Relaxed structures: P63/mmc K3Bi(0001) on P63mc GaN(10-10)

1 cell of K3Bi(0001) on 2 of GaN(10-10), with [11-20] along [1-21-3]; the film is strained by +3.9% and −2.4% in the plane and +0.0% along its normal. The learned potential PET-MAD placed the film on the substrate, for up to three pairs of terminations. DFT then relaxed up to 6 Å on each side of the interface, with the rest of the substrate held and the rest of the film rigid, and the same atoms of each slab alone.

The interface (5 Bi, 28 Ga, 15 K and 28 N atoms), relaxed in r2SCAN+rVV10:
76
Lattice="3.1824 5.1828 0 -3.1824 5.1828 0 0 0 57.6" pbc="T T F"
N 0 3.224 6.776
N 0 8.407 6.776
Ga -0.001 5.015 7.04
Ga -0.001 10.198 7.04
Ga -1.59 2.605 7.581
Ga 1.593 2.605 7.581
N -1.592 5.841 7.655
N 1.591 5.841 7.655
N -1.59 3.223 9.501
N 1.592 3.223 9.501
Ga -1.592 5.163 9.555
Ga 1.59 5.163 9.555
N -0.002 0.646 10.419
Ga 0.001 2.606 10.409
N -0.002 5.829 10.419
Ga 0.001 7.788 10.409
Ga 0 0 12.257
N 0 3.23 12.257
Ga 0 5.183 12.257
N 0 8.413 12.257
Ga -1.591 2.591 13.176
Ga 1.591 2.591 13.176
N -1.591 5.822 13.176
N 1.591 5.822 13.176
N -1.591 3.23 15.013
N 1.591 3.23 15.013
Ga -1.591 5.183 15.013
Ga 1.591 5.183 15.013
N 0 0.639 15.932
Ga 0 2.591 15.932
N 0 5.822 15.932
Ga 0 7.774 15.932
Ga 0 0 17.769
N 0 3.23 17.769
Ga 0 5.183 17.769
N 0 8.413 17.769
Ga -1.591 2.591 18.688
Ga 1.591 2.591 18.688
N -1.591 5.822 18.688
N 1.591 5.822 18.688
N -1.598 3.241 20.524
N 1.605 3.228 20.541
Ga -1.584 5.196 20.522
Ga 1.584 5.183 20.523
N -0.001 0.639 21.399
Ga -0.013 2.586 21.407
N 0.001 5.827 21.427
Ga 0.024 7.764 21.463
Ga -0.012 0.032 23.249
N -0.014 3.254 23.244
Ga 0.007 5.207 23.311
N 0.04 8.429 23.39
Ga -1.628 7.665 23.956
N -1.604 5.827 24.152
N 1.592 5.802 24.159
Ga -1.49 2.499 24.259
K -0.101 9.94 26.121
K -0.205 6.144 26.541
Bi -0.401 2.827 27.199
K 2.511 4.459 29.176
K -0.662 2.831 30.845
Bi 2.519 4.6 32.664
K -0.662 6.291 32.663
K -0.663 2.832 34.48
K 2.518 4.547 36.274
Bi -0.663 2.778 38.089
K -0.664 6.27 38.09
K 2.519 4.546 39.908
K -0.662 2.831 41.702
Bi 2.519 4.6 43.521
K -0.662 6.291 43.52
K -0.663 2.832 45.336
K 2.518 4.52 47.13
K -0.658 6.216 48.938
Bi -0.657 2.719 49.021
K 2.521 4.551 50.792

The strained slab of P63/mmc K3Bi(0001) alone (5 Bi and 15 K atoms), relaxed in r2SCAN+rVV10:
20
Lattice="3.1824 5.1828 0 -3.1824 5.1828 0 0 0 40.32" pbc="T T F"
K 2.548 4.6 7.456
Bi -0.634 2.746 9.242
K -0.635 6.248 9.319
K 2.53 4.542 11.123
K -0.652 2.862 12.916
Bi 2.529 4.63 14.735
K -0.652 6.322 14.734
K -0.653 2.862 16.551
K 2.528 4.578 18.345
Bi -0.653 2.809 20.161
K -0.654 6.3 20.162
K 2.529 4.577 21.979
K -0.652 2.862 23.773
Bi 2.529 4.63 25.592
K -0.652 6.322 25.591
K -0.653 2.862 27.408
K 2.528 4.551 29.201
K -0.648 6.247 31.009
Bi -0.647 2.749 31.093
K 2.531 4.582 32.864
